Relaxed point defects in BaSbSe2F (P-1)

Each is one defect in a periodic cell, named by the atoms that it adds and removes. Nearby atoms may have rearranged, and its site needn't be the most stable one. Unless it was free, the lattice is the bulk crystal's, which may come from another functional.

One F vacancy (Ba16F15Sb16Se32, charge +1), relaxed in r2SCAN+rVV10:
79
Lattice="0.0395 12.6634 0.0267 -1.1422 -1.1479 -13.72 -12.4402 6.3328 0.0336" pbc="T T T"
F -7.327 3.608 -13.683
F -4.111 3.58 -13.676
F -10.452 6.782 -13.682
F -4.246 6.795 -13.688
F -10.577 9.911 -13.668
F -7.369 9.937 -13.67
F -4.218 9.901 -13.67
F -1.108 9.931 -13.681
F -10.435 16.242 -13.646
Ba -5.809 1.989 -12.219
Ba -8.913 5.188 -12.208
Ba -5.815 8.343 -12.183
Ba -8.922 11.542 -12.218
Ba -2.674 11.552 -12.232
Ba -12.014 14.632 -12.182
Ba -2.785 5.307 -12.088
Ba -11.936 8.224 -12.059
Se -2.65 2.114 -11.103
Se -12.049 5.086 -10.969
Se -5.845 5.134 -10.955
Se -2.696 8.435 -10.96
Se -12.062 11.428 -11.039
Se -5.798 11.49 -11.001
Se -8.892 14.719 -10.976
Se -8.879 8.404 -10.943
Sb -2.357 1.75 -8.617
Se -9.021 5.4 -8.59
Se -9.02 11.719 -8.629
Se -2.76 11.818 -8.64
Sb -11.675 5.42 -8.495
Sb -5.466 5.431 -8.481
Se -2.805 5.432 -8.542
Sb -8.576 8.003 -8.475
Sb -2.344 8.035 -8.498
Sb -11.677 11.718 -8.546
Sb -5.419 11.766 -8.527
Se -12.133 14.296 -8.469
Sb -8.58 14.329 -8.516
Se -12.142 8.007 -8.434
Se -5.921 8 -8.405
Se -5.917 14.331 -8.431
Se -1.394 3.502 -5.268
Se -1.372 9.844 -5.28
Se -7.635 3.529 -5.235
Sb -4.987 3.516 -5.183
Se -7.621 9.835 -5.218
Sb -8.073 12.41 -5.189
Sb -1.871 12.412 -5.172
Sb -11.158 16.197 -5.155
Se -10.764 6.138 -5.092
Sb -8.099 6.106 -5.146
Sb -1.845 6.081 -5.099
Sb -11.181 9.81 -5.057
Sb -4.953 9.807 -5.144
Se -10.734 12.411 -5.113
Se -4.52 12.412 -5.079
Se -4.504 6.11 -5.038
Se -4.679 3.092 -2.723
Se -7.753 6.407 -2.672
Se -4.631 9.426 -2.683
Se -1.501 12.647 -2.686
Se -7.699 12.723 -2.714
Se -10.846 15.835 -2.685
Se -1.475 6.321 -2.608
Se -10.926 9.528 -2.562
Ba -1.627 3.092 -1.611
Ba -10.759 12.741 -1.569
Ba -7.756 9.526 -1.455
Ba -1.517 9.497 -1.463
Ba -4.63 12.613 -1.451
Ba -7.716 15.879 -1.464
Ba -10.869 6.326 -1.435
Ba -4.624 6.303 -1.443
F -3.125 1.594 -0.044
F 0.018 7.782 0.001
F -6.207 7.907 0.016
F -12.431 8 0.02
F -6.19 14.239 0.005
F -9.299 14.283 -0.013

One F vacancy (Ba16F15Sb16Se32, charge -1), relaxed in r2SCAN+rVV10:
79
Lattice="0.0395 12.6634 0.0267 -1.1422 -1.1479 -13.72 -12.4402 6.3328 0.0336" pbc="T T T"
F -7.319 3.624 -13.675
F -4.152 3.589 -13.683
F -4.207 9.901 -13.677
F -1.104 9.893 -13.655
F -10.428 16.241 -13.631
Ba -5.797 2.029 -12.153
Ba -8.881 5.189 -12.152
Ba -5.81 8.343 -12.166
Ba -2.666 11.507 -12.167
Ba -8.865 11.563 -12.188
Ba -2.767 5.29 -12.075
Ba -11.933 8.203 -12.098
Ba -12.01 14.619 -12.08
Se -2.64 2.062 -11.152
Se -11.988 11.399 -11.175
Se -8.933 8.401 -11.06
Se -5.754 11.518 -11.081
Se -12.022 5.091 -11.002
Se -8.872 14.729 -11.006
Se -5.779 5.242 -10.889
Se -2.753 8.334 -10.91
Sb -2.456 1.631 -8.642
Sb -8.904 8.175 -8.55
Se -8.665 11.719 -8.576
Sb -11.89 11.758 -8.623
Sb -5.679 11.825 -8.571
Se -2.816 11.76 -8.631
Se -2.159 5.112 -8.537
Sb -11.741 5.406 -8.511
Se -9.092 5.541 -8.55
Sb -5.321 5.944 -8.463
Sb -2.804 7.601 -8.472
Se -12.034 14.271 -8.496
Sb -8.619 14.298 -8.522
Se -5.894 14.43 -8.533
Se -12.205 7.981 -8.44
Se -6.3 8.351 -8.449
Se -7.619 3.546 -5.29
Sb -4.971 3.553 -5.252
Se -1.385 9.81 -5.264
Sb -8.112 6.115 -5.191
Sb -4.97 9.817 -5.166
Sb -8.073 12.404 -5.168
Sb -1.883 12.377 -5.195
Sb -11.172 16.179 -5.18
Se -1.379 3.45 -5.147
Sb -1.764 6.044 -5.081
Se -10.779 6.119 -5.054
Se -4.426 6.14 -5.053
Se -7.636 9.827 -5.132
Se -10.729 12.392 -5.079
Se -4.533 12.415 -5.06
Sb -11.172 9.8 -5.022
Se -4.674 3.106 -2.78
Se -7.74 6.387 -2.704
Se -4.602 9.432 -2.706
Se -1.491 12.648 -2.703
Se -7.692 12.74 -2.68
Se -10.822 15.792 -2.709
Se -1.452 6.3 -2.566
Se -10.914 9.508 -2.523
Ba -1.647 3.06 -1.565
Ba -1.5 9.495 -1.451
Ba -10.726 12.75 -1.495
Ba -10.863 6.281 -1.413
Ba -4.621 6.306 -1.436
Ba -7.73 9.515 -1.441
Ba -4.614 12.634 -1.435
Ba -7.705 15.889 -1.439
F -3.125 1.587 -0.013
F 0.002 1.605 -0.022
F 0.02 7.826 0.005
F -9.284 7.879 0.012
F -6.197 7.893 0.013
F -3.103 7.941 0.001
F -9.37 11.043 0.031
F -6.194 11.092 0.031
F -9.276 14.318 0.013
F -6.152 14.287 -0.003

One Se vacancy (Ba16F16Sb16Se31, charge +2), loosely relaxed in r2SCAN+rVV10:
79
Lattice="0.0395 12.6634 0.0267 -1.1422 -1.1479 -13.72 -12.4402 6.3328 0.0336" pbc="T T T"
F -7.372 3.612 -13.693
F -4.249 3.597 -13.676
F -4.236 9.917 -13.669
F -7.352 9.965 -13.683
F -1.125 9.965 -13.693
F -13.545 13.074 -13.58
F -10.489 13.093 -13.622
F -13.544 9.988 -13.536
F -10.507 9.966 -13.55
Ba -5.829 1.996 -12.212
Ba -8.931 5.226 -12.224
Ba -2.777 5.225 -12.216
Ba -12.046 8.252 -12.181
Ba -5.818 8.334 -12.183
Ba -8.85 11.559 -12.239
Ba -2.707 11.554 -12.204
Ba -12.017 14.752 -12.237
Se -2.687 2.113 -10.972
Se -12.061 5.123 -10.968
Se -5.846 5.128 -11.003
Se -5.821 11.469 -10.956
Se -8.91 14.753 -10.975
Se -2.68 8.411 -10.947
Se -8.961 8.451 -10.934
Se -9.046 11.759 -8.716
Se -12.105 14.203 -8.654
Se -9.015 5.4 -8.616
Se -2.743 5.368 -8.639
Se -2.765 11.749 -8.61
Sb -2.371 1.686 -8.513
Sb -5.426 5.402 -8.541
Sb -11.671 5.468 -8.502
Sb -8.552 7.995 -8.49
Se -5.891 7.985 -8.475
Sb -2.368 7.958 -8.502
Se -12.143 8.053 -8.486
Sb -5.418 11.767 -8.488
Sb -8.53 14.397 -8.527
Se -5.891 14.355 -8.435
Sb -11.462 11.866 -7.851
Se -7.587 9.807 -5.26
Se -1.394 9.851 -5.254
Se -10.739 12.304 -5.31
Se -1.414 3.446 -5.224
Se -7.637 3.52 -5.237
Sb -4.979 3.488 -5.179
Sb -8.089 6.096 -5.162
Sb -4.91 9.798 -5.155
Sb -7.949 12.367 -5.217
Sb -1.882 12.429 -5.164
Sb -1.855 6.047 -5.135
Se -10.765 6.124 -5.091
Se -4.491 6.095 -5.125
Sb -11.223 9.597 -5.066
Se -4.554 12.424 -5.082
Sb -11.186 16.181 -5.132
Se -4.66 3.118 -2.719
Se -7.759 6.408 -2.691
Se -1.506 6.367 -2.671
Se -4.653 9.452 -2.688
Se -7.827 12.702 -2.744
Se -1.503 12.724 -2.698
Se -10.863 15.771 -2.677
Se -10.873 9.53 -2.608
Ba -1.56 3.198 -1.456
Ba -10.881 6.324 -1.484
Ba -4.658 6.314 -1.47
Ba -1.539 9.535 -1.474
Ba -4.622 12.644 -1.473
Ba -7.727 15.878 -1.48
Ba -7.75 9.532 -1.445
Ba -10.889 12.663 -1.378
F -3.131 1.607 -0.016
F -0.003 1.577 -0.013
F -9.346 7.949 0.001
F -6.219 7.928 0.011
F -3.104 7.944 0.003
F -6.207 14.236 -0.014
F -9.299 17.412 0.044

One Se vacancy (Ba16F16Sb16Se31, charge -2), loosely relaxed in r2SCAN+rVV10:
79
Lattice="0.0395 12.6634 0.0267 -1.1422 -1.1479 -13.72 -12.4402 6.3328 0.0336" pbc="T T T"
F -7.307 3.585 -13.666
F -4.188 3.558 -13.652
F -4.221 9.894 -13.668
F -7.308 13.078 -13.674
F -13.503 16.275 -13.653
F -7.343 9.892 -13.628
F -10.424 16.259 -13.633
Ba -11.995 8.319 -12.294
Ba -8.878 5.203 -12.169
Ba -2.639 5.193 -12.153
Ba -2.648 11.523 -12.19
Ba -5.758 1.974 -12.139
Ba -5.793 8.294 -12.106
Ba -8.9 11.51 -12.132
Ba -11.977 14.663 -12.094
Se -2.659 8.375 -11.074
Se -5.732 5.112 -11.035
Se -12.014 5.239 -10.972
Se -11.988 11.408 -11.007
Se -5.798 11.457 -11.03
Se -8.853 14.71 -11.019
Se -2.569 1.994 -10.949
Se -8.991 8.333 -10.874
Se -2.554 5.435 -8.567
Sb -12.033 6.028 -8.563
Sb -2.686 8.009 -8.566
Se -9.041 11.785 -8.558
Sb -2.058 1.389 -8.543
Se -8.5 5.327 -8.456
Sb -5.76 5.528 -8.537
Sb -9.572 7.698 -8.483
Se -5.521 8.072 -8.542
Se -3.008 11.621 -8.51
Sb -5.679 11.817 -8.527
Sb -11.914 11.892 -8.515
Se -12.045 14.424 -8.517
Sb -8.742 14.36 -8.516
Se -5.979 14.374 -8.472
Sb -4.939 3.512 -5.185
Se -1.399 3.523 -5.234
Sb -8.029 6.093 -5.158
Sb -1.868 6.109 -5.211
Se -7.626 9.836 -5.247
Sb -4.968 9.849 -5.18
Sb -11.188 9.888 -5.17
Se -1.381 9.854 -5.232
Sb -8.087 12.422 -5.173
Sb -1.894 12.417 -5.154
Sb -11.161 16.233 -5.247
Se -7.593 3.501 -5.146
Se -10.704 6.167 -5.085
Se -4.514 6.114 -5.047
Se -4.545 12.449 -5.009
Se -10.745 12.471 -5.029
Se -10.803 15.793 -2.771
Se -4.604 3.101 -2.71
Se -7.709 6.372 -2.652
Se -1.496 6.384 -2.703
Se -4.603 9.435 -2.714
Se -10.831 9.454 -2.712
Se -7.712 12.711 -2.678
Se -1.493 12.717 -2.675
Ba -1.513 3.201 -1.506
Ba -10.837 6.29 -1.483
Ba -7.708 9.519 -1.484
Ba -4.596 6.3 -1.411
Ba -1.484 9.514 -1.447
Ba -4.612 12.625 -1.394
Ba -10.829 12.673 -1.437
Ba -7.696 15.85 -1.408
F -12.424 7.888 -0.058
F -3.08 1.602 -0.005
F -9.283 7.914 -0.046
F -6.19 7.92 0.027
F -3.069 7.93 0.016
F -12.413 11.102 0.031
F -9.273 11.075 0.02
F -12.38 14.254 0.035
F -9.288 14.268 0.034

One Se vacancy (Ba16F16Sb16Se31, charge -1, atomic moments summing to 0.5 μB), loosely relaxed in r2SCAN+rVV10:
79
Lattice="0.0395 12.6634 0.0267 -1.1422 -1.1479 -13.72 -12.4402 6.3328 0.0336" pbc="T T T"
F -7.324 3.6 -13.673
F -4.203 3.564 -13.658
F -4.214 9.913 -13.665
F -7.344 9.903 -13.644
F -13.512 16.288 -13.644
F -10.418 16.257 -13.648
Ba -12.008 8.329 -12.282
Ba -5.785 1.993 -12.165
Ba -8.896 5.203 -12.192
Ba -2.664 5.205 -12.19
Ba -8.91 11.52 -12.188
Ba -2.656 11.539 -12.189
Ba -5.787 8.308 -12.133
Ba -11.976 14.666 -12.121
Se -2.634 8.394 -11.083
Se -5.781 5.133 -10.984
Se -12.014 5.245 -10.972
Se -12.002 11.419 -10.99
Se -5.81 11.487 -11.043
Se -8.866 14.709 -11.019
Se -2.633 2.031 -10.885
Se -8.977 8.339 -10.903
Se -2.747 5.464 -8.594
Sb -2.642 8.111 -8.58
Se -8.981 11.754 -8.567
Sb -2.109 1.368 -8.522
Se -8.957 5.224 -8.48
Sb -5.413 5.573 -8.508
Sb -11.597 5.743 -8.527
Sb -9.468 7.791 -8.492
Se -5.473 8.136 -8.545
Se -2.975 11.598 -8.519
Sb -5.645 11.796 -8.544
Sb -11.696 11.865 -8.511
Se -12.068 14.373 -8.483
Sb -8.693 14.369 -8.528
Se -5.989 14.365 -8.467
Se -1.41 3.525 -5.256
Se -7.62 3.491 -5.158
Sb -4.965 3.506 -5.171
Sb -8.061 6.077 -5.174
Sb -1.874 6.112 -5.187
Se -7.627 9.833 -5.228
Sb -4.967 9.841 -5.154
Se -1.39 9.846 -5.22
Sb -11.198 9.873 -5.16
Sb -11.171 16.205 -5.194
Se -10.736 6.147 -5.068
Sb -8.08 12.414 -5.149
Sb -1.888 12.414 -5.14
Se -4.528 6.11 -5.039
Se -4.544 12.443 -5.011
Se -10.744 12.458 -5.048
Se -4.624 3.102 -2.709
Se -7.717 6.386 -2.691
Se -1.503 6.391 -2.702
Se -10.845 9.449 -2.708
Se -4.604 9.441 -2.693
Se -7.714 12.716 -2.669
Se -1.495 12.713 -2.669
Se -10.817 15.793 -2.727
Ba -1.527 3.199 -1.511
Ba -10.843 6.299 -1.467
Ba -7.716 9.52 -1.493
Ba -1.489 9.525 -1.45
Ba -4.611 6.306 -1.426
Ba -4.614 12.632 -1.405
Ba -10.838 12.665 -1.446
Ba -7.706 15.86 -1.435
F -3.087 1.614 -0.002
F 0.011 4.763 0.005
F -12.437 7.903 -0.018
F -9.295 7.927 -0.044
F -6.198 7.916 0.023
F -3.073 7.935 0.007
F -9.293 11.064 0.014
F -12.391 14.247 0.033
F -6.174 14.243 0.028
F -9.296 14.274 0.015

One Ba vacancy (Ba15F16Sb16Se32, charge -2), loosely relaxed in r2SCAN+rVV10:
79
Lattice="0.0395 12.6634 0.0267 -1.1422 -1.1479 -13.72 -12.4402 6.3328 0.0336" pbc="T T T"
F -7.364 3.613 -13.655
F -4.28 3.573 -13.657
F -7.303 6.758 -13.69
F -7.285 9.944 -13.653
F -4.206 9.912 -13.657
F -13.535 16.234 -13.62
F -10.43 16.21 -13.614
Ba -5.809 1.99 -12.169
Ba -8.968 5.243 -12.182
Ba -2.671 5.184 -12.205
Ba -5.808 8.322 -12.164
Ba -8.923 11.518 -12.182
Ba -2.632 11.569 -12.189
Ba -12.011 14.649 -12.12
Se -2.588 2.047 -11.029
Se -5.817 5.137 -10.991
Se -9.012 8.392 -11.008
Se -2.689 8.4 -10.973
Se -12.024 11.373 -11.008
Se -5.799 11.462 -10.983
Se -12.05 5.18 -10.948
Se -8.894 14.728 -10.932
Sb -2.388 1.69 -8.573
Se -8.997 5.406 -8.568
Se -2.804 5.409 -8.591
Sb -8.636 8.031 -8.586
Sb -11.714 11.719 -8.572
Se -9.033 11.729 -8.551
Se -2.816 11.731 -8.569
Sb -11.672 5.36 -8.495
Sb -5.465 5.435 -8.52
Sb -2.376 8.017 -8.511
Sb -5.459 11.748 -8.507
Sb -8.593 14.326 -8.473
Se -5.933 7.996 -8.424
Se -12.159 14.319 -8.402
Se -5.935 14.325 -8.414
Se -12.212 7.898 -8.158
Se -1.403 3.559 -5.269
Se -7.606 3.488 -5.239
Sb -8.083 6.069 -5.179
Sb -1.891 6.126 -5.186
Se -1.371 9.833 -5.235
Sb -11.181 9.885 -5.18
Se -7.62 9.853 -5.21
Sb -8.081 12.44 -5.158
Sb -1.869 12.412 -5.174
Sb -4.945 3.492 -5.148
Se -4.555 6.098 -5.08
Sb -4.968 9.837 -5.142
Se -4.538 12.432 -5.062
Sb -11.148 16.155 -5.128
Se -10.738 6.08 -5.031
Se -10.744 12.486 -5.028
Se -4.627 3.124 -2.686
Se -7.715 6.374 -2.718
Se -1.52 6.398 -2.723
Se -10.85 9.435 -2.741
Se -4.633 9.445 -2.684
Se -1.492 12.715 -2.716
Se -7.685 12.751 -2.703
Se -10.833 15.763 -2.666
Ba -1.5 9.531 -1.46
Ba -1.486 3.192 -1.426
Ba -10.855 6.323 -1.409
Ba -4.632 6.307 -1.433
Ba -7.766 9.524 -1.413
Ba -10.839 12.618 -1.389
Ba -4.602 12.643 -1.426
Ba -7.722 15.865 -1.429
F -0.178 1.371 -0.202
F -9.137 7.755 -0.164
F -0.169 4.957 -0.145
F -9.117 11.248 -0.104
F -3.147 1.611 0.008
F -3.082 7.943 0.01
F -6.186 14.243 0.035
F -9.296 14.306 0.043
F -12.413 14.28 0.051

One Ba vacancy (Ba15F16Sb16Se32, charge -1, atomic moments summing to 0.6 μB), loosely relaxed in r2SCAN+rVV10:
79
Lattice="0.0395 12.6634 0.0267 -1.1422 -1.1479 -13.72 -12.4402 6.3328 0.0336" pbc="T T T"
F -4.289 0.465 -13.709
F -7.364 3.614 -13.657
F -4.279 3.569 -13.654
F -7.306 6.758 -13.689
F -7.288 9.943 -13.65
F -4.21 9.906 -13.656
F -13.555 13.132 -13.667
F -13.534 16.235 -13.617
F -10.435 16.212 -13.611
Ba -5.818 1.988 -12.182
Ba -8.967 5.244 -12.202
Ba -2.681 5.191 -12.224
Ba -5.816 8.319 -12.171
Ba -8.925 11.523 -12.195
Ba -2.648 11.562 -12.21
Ba -12.016 14.644 -12.133
Se -2.575 2.049 -11.001
Se -5.828 5.124 -10.986
Se -9.049 8.396 -10.984
Se -2.699 8.411 -10.955
Se -12.035 11.35 -11.004
Se -5.806 11.456 -10.979
Se -12.07 5.193 -10.928
Se -8.913 14.742 -10.92
Se -8.996 5.411 -8.587
Se -2.804 5.411 -8.615
Sb -8.622 8.037 -8.565
Sb -11.697 11.727 -8.569
Se -9.02 11.723 -8.566
Se -2.81 11.718 -8.578
Sb -2.381 1.655 -8.545
Sb -11.655 5.36 -8.467
Sb -5.467 5.44 -8.517
Sb -2.369 8.013 -8.495
Sb -5.459 11.739 -8.505
Sb -8.577 14.32 -8.468
Se -5.925 8.01 -8.449
Se -12.154 14.322 -8.437
Se -5.915 14.321 -8.44
Se -12.21 7.892 -8.155
Se -1.403 3.571 -5.278
Se -7.602 3.482 -5.228
Sb -8.073 6.062 -5.179
Sb -1.89 6.139 -5.18
Se -7.633 9.849 -5.166
Se -1.371 9.833 -5.235
Sb -11.185 9.894 -5.198
Sb -8.078 12.439 -5.153
Sb -1.873 12.415 -5.162
Sb -4.94 3.497 -5.147
Se -4.553 6.108 -5.085
Sb -4.978 9.836 -5.141
Se -4.543 12.432 -5.066
Sb -11.151 16.149 -5.131
Se -10.727 6.074 -5.048
Se -10.74 12.491 -5.036
Se -10.849 9.438 -2.761
Se -4.615 3.121 -2.69
Se -7.713 6.378 -2.72
Se -1.516 6.401 -2.721
Se -4.622 9.444 -2.689
Se -1.492 12.714 -2.708
Se -7.689 12.761 -2.7
Se -10.823 15.763 -2.672
Ba -1.499 9.532 -1.463
Ba -1.484 3.191 -1.427
Ba -10.857 6.324 -1.411
Ba -4.629 6.307 -1.432
Ba -7.766 9.527 -1.41
Ba -10.84 12.616 -1.385
Ba -4.603 12.641 -1.424
Ba -7.719 15.868 -1.426
F -0.17 1.376 -0.193
F -9.146 7.759 -0.165
F -0.169 4.953 -0.141
F -9.124 11.243 -0.1
F -3.085 7.947 0.01
F -6.187 14.244 0.035
F -9.299 14.307 0.045

One Sb vacancy (Ba16F16Sb15Se32, charge -3), loosely relaxed in r2SCAN+rVV10:
79
Lattice="0.0395 12.6634 0.0267 -1.1422 -1.1479 -13.72 -12.4402 6.3328 0.0336" pbc="T T T"
F -1.187 0.384 -13.693
F -7.363 3.626 -13.667
F -4.238 3.604 -13.68
F -1.163 3.68 -13.665
F -10.43 6.764 -13.658
F -4.239 9.892 -13.662
F -1.126 9.935 -13.689
F -7.367 9.96 -13.658
F -7.338 13.108 -13.674
F -10.433 9.987 -13.621
F -10.449 16.274 -13.628
Ba -12.037 8.348 -12.312
Ba -5.807 2 -12.244
Ba -8.941 5.217 -12.213
Ba -2.694 5.224 -12.235
Ba -5.848 8.329 -12.226
Ba -2.678 11.522 -12.226
Ba -8.931 11.563 -12.197
Ba -12.029 14.652 -12.225
Se -2.696 2.072 -10.997
Se -12.048 5.135 -10.95
Se -5.82 5.137 -10.985
Se -2.718 8.406 -10.965
Se -5.801 11.462 -10.972
Se -8.937 8.417 -10.921
Se -12.034 11.449 -10.86
Se -8.89 14.749 -10.943
Se -9.018 5.4 -8.632
Se -2.791 5.405 -8.649
Se -2.735 11.727 -8.645
Se -8.952 11.758 -8.63
Sb -2.33 1.669 -8.537
Sb -5.45 5.429 -8.495
Sb -11.672 5.451 -8.459
Se -12.122 8.041 -8.482
Sb -8.582 7.997 -8.46
Se -5.916 8.006 -8.462
Sb -2.33 8.011 -8.504
Sb -5.391 11.784 -8.495
Se -12.119 14.387 -8.511
Sb -8.522 14.355 -8.476
Se -5.852 14.366 -8.5
Sb -11.6 11.808 -8.366
Se -7.923 3.446 -5.162
Sb -1.869 5.912 -5.179
Se -1.325 9.692 -5.173
Sb -4.967 9.849 -5.159
Se -7.593 9.944 -5.221
Se -10.59 12.864 -5.179
Se -1.9 3.318 -5.127
Sb -4.612 3.367 -5.081
Sb -8.209 6.013 -5.148
Se -4.53 6.032 -5.118
Se -10.816 6.094 -5.117
Sb -1.687 12.229 -5.134
Se -4.393 12.439 -5.135
Sb -8.053 12.591 -5.129
Sb -10.851 15.934 -5.099
Se -7.741 6.387 -2.675
Se -1.566 6.364 -2.714
Se -10.9 9.515 -2.711
Se -4.689 9.485 -2.671
Se -4.694 3.149 -2.58
Se -1.533 12.664 -2.644
Se -7.69 12.762 -2.627
Se -10.867 15.835 -2.578
Ba -1.451 3.189 -1.567
Ba -10.875 6.438 -1.557
Ba -7.882 9.548 -1.573
Ba -10.858 12.576 -1.59
Ba -4.666 6.333 -1.476
Ba -1.528 9.516 -1.533
Ba -4.631 12.641 -1.451
Ba -7.776 15.882 -1.465
F -3.108 1.588 -0.004
F -6.241 7.923 0.006
F -3.113 7.944 0
F -0.002 7.901 -0.018
F -9.318 14.263 0.039

One interstitial F atom (Ba16F17Sb16Se32, charge +1), loosely relaxed in r2SCAN+rVV10:
81
Lattice="0.0395 12.6634 0.0267 -1.1422 -1.1479 -13.72 -12.4402 6.3328 0.0336" pbc="T T T"
F -4.214 0.446 -13.7
F -7.341 3.609 -13.691
F -10.458 9.93 -13.663
F -7.318 9.946 -13.672
Ba -2.656 11.385 -12.367
Ba -2.669 5.223 -12.344
Ba -5.757 2.001 -12.22
Ba -8.929 5.227 -12.237
Ba -5.811 8.295 -12.203
Ba -12.162 8.391 -12.199
Ba -8.9 11.551 -12.232
Ba -11.987 14.654 -12.202
F -2.355 2.737 -11.789
Se -5.788 5.102 -11.038
Se -12.065 5.159 -10.994
Se -8.973 8.414 -10.96
Se -2.673 8.368 -10.957
Se -5.777 11.45 -10.973
Se -12.027 11.505 -10.999
Se -8.871 14.744 -11.012
Se -2.83 1.186 -10.312
Se -2.773 5.247 -8.698
Se -2.928 12.027 -8.653
Se -9.033 5.405 -8.618
Sb -5.454 5.368 -8.567
Se -9.012 11.768 -8.613
Sb -11.682 5.465 -8.541
Sb -2.354 7.878 -8.525
Sb -8.536 8.009 -8.525
Se -5.88 7.959 -8.508
Sb -11.667 11.763 -8.527
Sb -5.636 11.791 -8.498
Sb -8.653 14.386 -8.543
Se -12.038 8.123 -8.391
Se -12.152 14.336 -8.413
Se -6 14.353 -8.433
Sb -2.123 1.904 -7.874
Se -1.368 9.941 -5.399
Se -7.612 3.53 -5.264
Se -7.575 9.868 -5.271
Sb -4.962 3.487 -5.171
Se -1.321 3.52 -5.223
Sb -8.075 6.117 -5.169
Se -4.51 6.089 -5.154
Sb -1.86 6.106 -5.207
Sb -4.923 9.82 -5.175
Sb -8.037 12.45 -5.16
Sb -11.125 16.227 -5.207
Se -10.743 6.16 -5.12
Sb -11.077 9.849 -5.146
Se -4.478 12.442 -5.12
Se -10.695 12.454 -5.095
Sb -1.836 12.477 -5.075
Se -10.833 15.82 -2.757
Se -4.612 3.113 -2.72
Se -7.736 6.404 -2.699
Se -1.501 6.373 -2.747
Se -10.836 9.458 -2.694
Se -4.624 9.455 -2.722
Se -7.668 12.726 -2.691
Se -1.476 12.72 -2.622
Ba -1.505 9.492 -1.562
Ba -10.83 6.323 -1.469
Ba -4.647 6.317 -1.505
Ba -4.613 12.644 -1.451
Ba -10.784 12.688 -1.526
Ba -7.696 15.874 -1.473
Ba -1.51 3.222 -1.438
Ba -7.745 9.541 -1.449
F -3.103 7.957 -0.065
F -12.342 11.195 -0.122
F -12.378 14.28 -0.051
F -0.014 1.544 -0.01
F -3.138 4.75 -0.033
F -6.205 7.907 -0.008
F -9.353 7.973 0.021
F -3.098 10.991 -0.001
F -9.277 14.294 -0.021
F -6.146 14.261 0.02
F -12.372 17.366 0.002
F -9.279 17.403 0.051

One interstitial F atom (Ba16F17Sb16Se32, charge -1), loosely relaxed in r2SCAN+rVV10:
81
Lattice="0.0395 12.6634 0.0267 -1.1422 -1.1479 -13.72 -12.4402 6.3328 0.0336" pbc="T T T"
F -7.347 3.616 -13.697
F -4.237 3.563 -13.682
F -1.139 3.57 -13.67
F -1.126 9.934 -13.687
F -10.439 16.248 -13.664
F -10.461 9.91 -13.632
F -4.242 9.922 -13.649
F -7.331 9.966 -13.635
Ba -5.833 2.004 -12.216
Ba -8.899 5.23 -12.214
Ba -2.706 5.171 -12.195
Ba -5.805 8.339 -12.16
Ba -8.922 11.537 -12.151
Ba -2.662 11.525 -12.187
Ba -12.035 14.637 -12.198
Ba -12.035 8.311 -12.142
Se -11.956 5.114 -11.078
Se -5.8 5.148 -11.062
Se -8.946 14.719 -11.073
Se -8.906 8.418 -10.962
Se -2.7 8.367 -11.025
Se -12.058 11.451 -10.975
Se -5.82 11.523 -10.877
Se -2.749 1.986 -10.848
Sb -11.809 5.325 -8.571
Se -8.832 5.398 -8.576
Sb -5.603 5.435 -8.561
Se -2.875 5.402 -8.605
Sb -5.106 12.418 -8.645
Sb -8.959 14.507 -8.572
Sb -8.508 7.959 -8.511
Se -5.847 8.042 -8.496
Sb -2.49 7.983 -8.547
Se -2.107 11.5 -8.514
Sb -11.792 11.79 -8.487
Se -9.163 11.868 -8.527
Sb -2.218 1.451 -8.422
Se -12.034 7.948 -8.444
Se -12.251 14.366 -8.404
Se -6.381 14.636 -8.292
F -6.228 11.178 -7.615
Sb -5.028 3.484 -5.151
Se -1.436 3.487 -5.242
Sb -1.918 6.066 -5.182
Sb -5.042 9.846 -5.211
Sb -11.213 9.856 -5.154
Sb -8.119 12.4 -5.158
Se -7.687 3.491 -5.105
Se -10.787 6.071 -5.064
Sb -8.129 6.071 -5.144
Se -4.574 6.082 -5.08
Se -7.696 9.817 -5.082
Se -1.405 9.782 -5.106
Se -4.496 12.438 -5.131
Sb -1.837 12.365 -5.117
Sb -11.186 16.131 -5.105
Se -10.788 12.449 -5.007
Se -4.638 3.107 -2.695
Se -7.757 6.413 -2.664
Se -1.532 6.369 -2.703
Se -10.868 9.434 -2.696
Se -4.631 9.464 -2.743
Se -7.736 12.737 -2.673
Se -1.519 12.703 -2.634
Se -10.845 15.764 -2.637
Ba -1.535 3.183 -1.492
Ba -4.638 6.326 -1.466
Ba -1.538 9.511 -1.462
Ba -7.738 9.552 -1.451
Ba -10.869 6.313 -1.436
Ba -10.857 12.616 -1.421
Ba -4.632 12.64 -1.442
Ba -7.727 15.858 -1.438
F -3.111 1.606 0.007
F -0.005 1.583 0.005
F -6.188 7.941 -0.003
F -3.105 7.932 0.01
F -0.007 7.865 -0.007
F -9.328 7.965 0.009
F -9.315 14.239 0.023
F -6.196 14.232 0.04
